Relaxed structures from a DFT study of the aqueous cleavage of the Ge-O bond of GeH3-OH by HF; 3 further explicit waters

They can include metastable forms and fragments. Learned potentials proposed many of the starting structures.

The reactants' complex (1 F, 1 Ge, 11 H and 4 O atoms, singlet), relaxed in B3LYP-D4 in a continuum of water:
17
pbc="F F F"
Ge -2.341 -0.174 -1.242
O -1.604 0.32 0.377
F -0.269 2.287 0.481
O 2.205 1.481 -0.331
O -0.171 -1.653 1.439
O 2.174 -1.218 0.144
H -3.393 -1.24 -0.917
H -2.936 1.135 -1.766
H -1.198 -0.714 -2.113
H -0.866 1.421 0.43
H 1.321 1.822 -0.069
H 2.282 1.685 -1.275
H 2.222 -0.245 -0.037
H -0.034 -1.541 2.392
H -1.091 -0.426 0.809
H 2.975 -1.422 0.65
H 0.723 -1.519 1.027

The products' complex (1 F, 1 Ge, 11 H and 4 O atoms, singlet), relaxed in B3LYP-D4 in a continuum of water:
17
pbc="F F F"
Ge -0.326 -0.442 -1.648
O 0.154 2.367 0.843
F -0.136 -2.328 -1.507
O 0.701 -0.02 2.088
O -0.465 1.892 -1.729
O 0.574 -2.601 1.096
H -1.427 -0.327 -0.596
H -0.719 -0.396 -3.123
H 1.114 -0.117 -1.26
H -0.558 2.759 1.371
H 0.329 1.486 1.261
H 1.579 0.019 2.495
H 0.642 -0.926 1.696
H -0.286 2.16 -0.784
H -1.367 2.196 -1.919
H -0.107 -3.109 1.563
H 0.298 -2.613 0.152

An intermediate (1 F, 1 Ge, 11 H and 4 O atoms, singlet), relaxed in B3LYP-D4 in a continuum of water:
17
pbc="F F F"
Ge -1.234 1.113 0.334
O -1.666 0.965 -1.562
F -0.625 1.034 2.402
O 1.239 -1.746 -0.115
O 0.272 -0.695 -2.179
O 1.286 -0.59 2.083
H -1.503 -0.379 0.542
H 0.19 1.642 0.123
H -2.312 2.119 0.756
H -0.476 -0.029 -2.022
H 0.539 0.077 2.254
H 0.748 -2.575 0.019
H 1.222 -1.196 0.806
H 0.962 -0.21 -2.658
H 0.812 -1.249 -0.944
H 2.116 -0.097 2.177
H -1.571 1.816 -2.016

An intermediate (1 F, 1 Ge, 11 H and 4 O atoms, singlet), relaxed in B3LYP-D4 in a continuum of water:
17
pbc="F F F"
Ge 1.372 -0.502 0.942
O 2.066 1.575 0.118
F 0.749 -2.204 1.513
O -0.142 2.151 -1.297
O -1.729 -2.259 0.408
O -1.984 0.146 -0.938
H 1.281 -0.806 -0.551
H 0.256 0.296 1.611
H 2.738 -0.555 1.622
H 2.167 2.235 0.822
H -0.845 -2.347 0.828
H 1.283 1.875 -0.422
H 0.011 2.179 -2.254
H -1.856 -0.702 -0.445
H -1.787 -3.001 -0.213
H -0.773 1.4 -1.158
H -2.806 0.519 -0.586
